Relaxed structures: Cmm2 V2MoO8(010) on P-3m1 SnS2(0001)

5 cells of V2MoO8(010) on 6 of SnS2(0001), with [100] along [11-20]; the film is strained by +0.3% and −4.8% in the plane and +0.5% along its normal. The learned potential PET-MAD placed the film on the substrate, for up to three pairs of terminations. DFT then relaxed up to 6 Å on each side of the interface, with the rest of the substrate held and the rest of the film rigid, and the same atoms of each slab alone.

The interface (15 Mo, 120 O, 48 S, 24 Sn and 30 V atoms), relaxed in r2SCAN+rVV10:
237
Lattice="3.6639 0 0 0 19.0385 0 0 0 64" pbc="T T F"
S 1.834 1.06 6.532
S 0.002 4.234 6.532
S 1.834 7.407 6.532
S 0.002 10.58 6.532
S 1.834 13.753 6.532
S 0.002 16.926 6.532
Sn 0.002 0.003 7.996
Sn 1.834 3.176 7.996
Sn 0.002 6.349 7.996
Sn 1.834 9.523 7.996
Sn 0.002 12.696 7.996
Sn 1.834 15.869 7.996
S 0 2.118 9.459
S 1.832 5.292 9.459
S 0 8.465 9.459
S 1.832 11.638 9.459
S 0 14.811 9.459
S 1.832 17.984 9.459
S 1.832 1.058 12.456
S 0 4.231 12.456
S 1.832 7.404 12.456
S 0 10.577 12.456
S 1.832 13.75 12.456
S 0 16.923 12.456
Sn 0 0 13.92
Sn 1.832 3.173 13.92
Sn 0 6.346 13.92
Sn 1.832 9.519 13.92
Sn 0 12.692 13.92
Sn 1.832 15.865 13.92
S 0 2.115 15.384
S 1.832 5.288 15.384
S 0 8.461 15.384
S 1.832 11.635 15.384
S 0 14.808 15.384
S 1.832 17.981 15.384
S 1.832 1.058 18.384
S 0 4.231 18.384
S 1.832 7.404 18.384
S 0 10.577 18.384
S 1.832 13.75 18.384
S 0 16.923 18.384
Sn 0 0 19.848
Sn 1.832 3.173 19.848
Sn 0 6.346 19.848
Sn 1.832 9.519 19.848
Sn 0 12.692 19.848
Sn 1.832 15.865 19.848
S 0 2.115 21.312
S 1.832 5.288 21.312
S 0 8.461 21.312
S 1.832 11.635 21.312
S 0 14.808 21.312
S 1.832 17.981 21.312
S 0.038 4.236 24.35
S 1.869 7.399 24.314
S 0.037 10.579 24.315
S 1.872 13.751 24.328
S 1.875 1.035 24.38
S 0.039 16.941 24.363
Sn 1.874 3.18 25.805
Sn 0.039 6.373 25.802
Sn 1.869 9.517 25.777
Sn 0.041 12.689 25.789
Sn 1.873 15.855 25.807
Sn 0.043 -0.002 25.856
S 1.872 11.634 27.247
S 0.05 2.13 27.277
S 1.873 5.32 27.264
S 0.037 8.48 27.254
S 0.046 14.803 27.257
S 1.87 17.958 27.312
O 1.739 0.395 30.227
O 0.006 6.091 30.154
O 1.794 7.98 30.191
O 3.622 9.937 30.17
O 3.546 13.689 30.198
O 1.785 15.595 30.175
O 3.643 17.53 30.165
O 3.565 2.266 30.294
O 1.801 4.159 30.265
O 1.723 11.82 30.4
V 1.622 6.392 30.53
V 1.6 17.832 30.517
V 1.94 2.567 30.598
V 1.575 10.209 30.588
V 1.929 14.015 30.561
O 1.782 2.452 32.33
O 1.73 6.325 32.285
O 1.693 10.001 32.317
O 1.803 13.976 32.304
O 1.733 17.698 32.27
O 1.839 4.419 34.146
O 1.836 12.033 34.105
O 1.751 0.608 34.156
O 0.005 2.402 34.231
Mo 1.952 2.71 34.192
O 3.655 6.2 34.198
Mo 1.931 6.515 34.169
O 1.831 8.223 34.192
O 3.652 10.02 34.219
Mo 1.932 10.322 34.181
O 0.018 13.826 34.211
Mo 1.958 14.145 34.185
O 1.835 15.854 34.191
O 3.551 17.648 34.191
Mo 1.613 17.94 34.16
O 1.753 2.492 36.054
O 1.753 6.3 36.054
O 1.753 10.108 36.054
O 1.753 13.915 36.054
O 1.753 17.723 36.054
O 1.76 0.578 37.789
V 1.743 2.813 37.8
O 1.76 4.386 37.789
V 1.743 6.62 37.8
O 1.76 8.193 37.789
V 1.743 10.428 37.8
O 1.76 12.001 37.789
V 1.743 14.236 37.8
O 1.76 15.809 37.789
V 1.743 18.043 37.8
O 3.594 2.521 38.203
O 3.594 6.328 38.203
O 3.594 10.136 38.203
O 3.594 13.944 38.203
O 3.594 17.751 38.203
O 1.762 2.516 39.792
O 1.762 6.324 39.792
O 1.762 10.131 39.792
O 1.762 13.939 39.792
O 1.762 17.747 39.792
O 3.598 0.587 40.183
V 3.589 2.814 40.191
O 3.598 4.395 40.183
V 3.589 6.622 40.191
O 3.598 8.202 40.183
V 3.589 10.429 40.191
O 3.598 12.01 40.183
V 3.589 14.237 40.191
O 3.598 15.818 40.183
V 3.589 18.045 40.191
O 3.595 2.482 41.937
O 3.595 6.29 41.937
O 3.595 10.098 41.937
O 3.595 13.905 41.937
O 3.595 17.713 41.937
O 3.628 0.623 43.84
O 1.794 2.41 43.831
Mo 0.043 2.742 43.819
O 3.628 4.43 43.84
O 1.794 6.218 43.831
Mo 0.043 6.55 43.819
O 3.628 8.238 43.84
O 1.794 10.026 43.831
Mo 0.043 10.358 43.819
O 3.628 12.046 43.84
O 1.794 13.833 43.831
Mo 0.043 14.165 43.819
O 3.628 15.853 43.84
O 1.794 17.641 43.831
Mo 0.043 17.973 43.819
O 3.585 2.492 45.704
O 3.585 6.3 45.704
O 3.585 10.108 45.704
O 3.585 13.915 45.704
O 3.585 17.723 45.704
O 3.591 0.578 47.439
O 3.591 4.386 47.439
O 3.591 8.193 47.439
O 3.591 12.001 47.439
O 3.591 15.809 47.439
V 3.575 2.813 47.45
V 3.575 6.62 47.45
V 3.575 10.428 47.45
V 3.575 14.236 47.45
V 3.575 18.043 47.45
O 1.762 2.521 47.852
O 1.762 6.328 47.852
O 1.762 10.136 47.852
O 1.762 13.944 47.852
O 1.762 17.751 47.852
O 3.594 2.516 49.442
O 3.594 6.324 49.442
O 3.594 10.131 49.442
O 3.594 13.939 49.442
O 3.594 17.747 49.442
O 1.766 0.587 49.833
V 1.757 2.814 49.841
O 1.766 4.395 49.833
V 1.757 6.622 49.841
O 1.766 8.202 49.833
V 1.757 10.429 49.841
O 1.766 12.01 49.833
V 1.757 14.237 49.841
O 1.766 15.818 49.833
V 1.757 18.045 49.841
O 1.763 2.482 51.586
O 1.763 6.29 51.586
O 1.763 10.098 51.586
O 1.763 13.905 51.586
O 1.763 17.713 51.586
O 1.815 0.608 53.467
O 3.646 2.396 53.459
Mo 1.901 2.707 53.463
O 1.815 4.415 53.467
O 3.646 6.204 53.459
Mo 1.901 6.515 53.463
O 1.815 8.223 53.467
O 3.646 10.012 53.459
Mo 1.901 10.323 53.463
O 1.815 12.031 53.467
O 3.646 13.819 53.459
Mo 1.901 14.13 53.463
O 1.815 15.838 53.467
O 3.646 17.627 53.459
Mo 1.901 17.938 53.463
O 1.762 2.477 55.348
O 1.762 6.285 55.348
O 1.762 10.093 55.348
O 1.762 13.9 55.348
O 1.762 17.708 55.348
V 1.696 2.598 57.088
V 1.696 6.405 57.088
V 1.696 10.213 57.088
V 1.696 14.021 57.088
V 1.696 17.828 57.088
O 1.882 0.388 57.386
O 1.882 4.195 57.386
O 1.882 8.003 57.386
O 1.882 11.811 57.386
O 1.882 15.618 57.386
O 0.074 2.32 57.473
O 0.074 6.128 57.473
O 0.074 9.935 57.473
O 0.074 13.743 57.473
O 0.074 17.551 57.473

The strained slab of Cmm2 V2MoO8(010) alone (15 Mo, 120 O and 30 V atoms), relaxed in r2SCAN+rVV10:
165
Lattice="3.6639 0 0 0 19.0385 0 0 0 40.96" pbc="T T F"
O 1.458 2.108 6.551
O 1.769 15.285 6.817
O 1.614 18.356 6.785
O 3.656 6.17 7.064
O 1.688 8.236 7.089
O 3.531 10.005 7.148
O 1.71 11.843 7.06
O 3.596 13.535 7.329
V 1.617 6.64 7.458
V 1.929 10.232 7.506
V 1.985 13.737 7.52
V 1.448 1.087 7.736
V 1.512 16.97 7.69
O 3.565 16.669 7.931
O 3.467 0.805 8.104
O 1.744 6.473 9.114
O 1.809 10.143 9.213
O 1.818 13.944 9.227
O 1.691 2.315 9.274
O 1.767 17.737 9.318
O 1.769 4.485 10.934
Mo 1.63 2.716 11.013
O 3.65 6.253 11.029
O 1.808 8.198 11.109
O 0.015 9.998 11.114
Mo 1.949 10.3 11.149
O 1.836 12.007 11.104
O 3.59 13.797 11.131
Mo 1.654 14.141 11.145
O 1.77 15.832 11.115
Mo 1.958 17.984 11.138
O 1.849 0.651 11.169
O 3.565 2.514 11.237
Mo 1.927 6.466 11.169
O 0.012 17.619 11.212
O 1.778 2.485 13.005
O 1.778 6.293 13.005
O 1.778 10.101 13.005
O 1.778 13.908 13.005
O 1.778 17.716 13.005
O 1.785 0.571 14.74
O 1.785 4.378 14.74
O 1.785 8.186 14.74
O 1.785 11.994 14.74
O 1.785 15.801 14.74
V 1.769 2.805 14.751
V 1.769 6.613 14.751
V 1.769 10.421 14.751
V 1.769 14.229 14.751
V 1.769 18.036 14.751
O 3.62 2.513 15.153
O 3.62 6.321 15.153
O 3.62 10.129 15.153
O 3.62 13.936 15.153
O 3.62 17.744 15.153
O 1.787 2.509 16.743
O 1.787 6.317 16.743
O 1.787 10.124 16.743
O 1.787 13.932 16.743
O 1.787 17.74 16.743
O 3.623 0.58 17.133
V 3.614 2.807 17.142
O 3.623 4.388 17.133
V 3.614 6.614 17.142
O 3.623 8.195 17.133
V 3.614 10.422 17.142
O 3.623 12.003 17.133
V 3.614 14.23 17.142
O 3.623 15.81 17.133
V 3.614 18.038 17.142
O 3.62 2.475 18.887
O 3.62 6.283 18.887
O 3.62 10.091 18.887
O 3.62 13.898 18.887
O 3.62 17.706 18.887
O 3.653 0.615 20.791
O 1.819 2.403 20.781
Mo 0.068 2.735 20.769
O 3.653 4.423 20.791
O 1.819 6.211 20.781
Mo 0.068 6.543 20.769
O 3.653 8.231 20.791
O 1.819 10.018 20.781
Mo 0.068 10.351 20.769
O 3.653 12.039 20.791
O 1.819 13.826 20.781
Mo 0.068 14.158 20.769
O 3.653 15.846 20.791
O 1.819 17.634 20.781
Mo 0.068 17.966 20.769
O 3.611 2.485 22.655
O 3.611 6.293 22.655
O 3.611 10.101 22.655
O 3.611 13.908 22.655
O 3.611 17.716 22.655
O 3.617 0.571 24.39
V 3.601 2.805 24.401
O 3.617 4.378 24.39
V 3.601 6.613 24.401
O 3.617 8.186 24.39
V 3.601 10.421 24.401
O 3.617 11.994 24.39
V 3.601 14.229 24.401
O 3.617 15.801 24.39
V 3.601 18.036 24.401
O 1.788 2.513 24.803
O 1.788 6.321 24.803
O 1.788 10.129 24.803
O 1.788 13.936 24.803
O 1.788 17.744 24.803
O 3.619 2.509 26.393
O 3.619 6.317 26.393
O 3.619 10.124 26.393
O 3.619 13.932 26.393
O 3.619 17.74 26.393
O 1.792 0.58 26.783
V 1.782 2.807 26.792
O 1.792 4.388 26.783
V 1.782 6.614 26.792
O 1.792 8.195 26.783
V 1.782 10.422 26.792
O 1.792 12.003 26.783
V 1.782 14.23 26.792
O 1.792 15.81 26.783
V 1.782 18.038 26.792
O 1.788 2.475 28.537
O 1.788 6.283 28.537
O 1.788 10.091 28.537
O 1.788 13.898 28.537
O 1.788 17.706 28.537
O 1.84 0.6 30.418
O 0.007 2.389 30.41
Mo 1.926 2.7 30.413
O 1.84 4.408 30.418
O 0.007 6.197 30.41
Mo 1.926 6.508 30.413
O 1.84 8.216 30.418
O 0.007 10.005 30.41
Mo 1.926 10.316 30.413
O 1.84 12.023 30.418
O 0.007 13.812 30.41
Mo 1.926 14.123 30.413
O 1.84 15.831 30.418
O 0.007 17.62 30.41
Mo 1.926 17.931 30.413
O 1.787 2.47 32.299
O 1.787 6.278 32.299
O 1.787 10.085 32.299
O 1.787 13.893 32.299
O 1.787 17.701 32.299
V 1.721 2.59 34.039
V 1.721 6.398 34.039
V 1.721 10.206 34.039
V 1.721 14.014 34.039
V 1.721 17.821 34.039
O 1.907 0.38 34.337
O 1.907 4.188 34.337
O 1.907 7.996 34.337
O 1.907 11.803 34.337
O 1.907 15.611 34.337
O 0.1 2.313 34.424
O 0.1 6.12 34.424
O 0.1 9.928 34.424
O 0.1 13.736 34.424
O 0.1 17.544 34.424
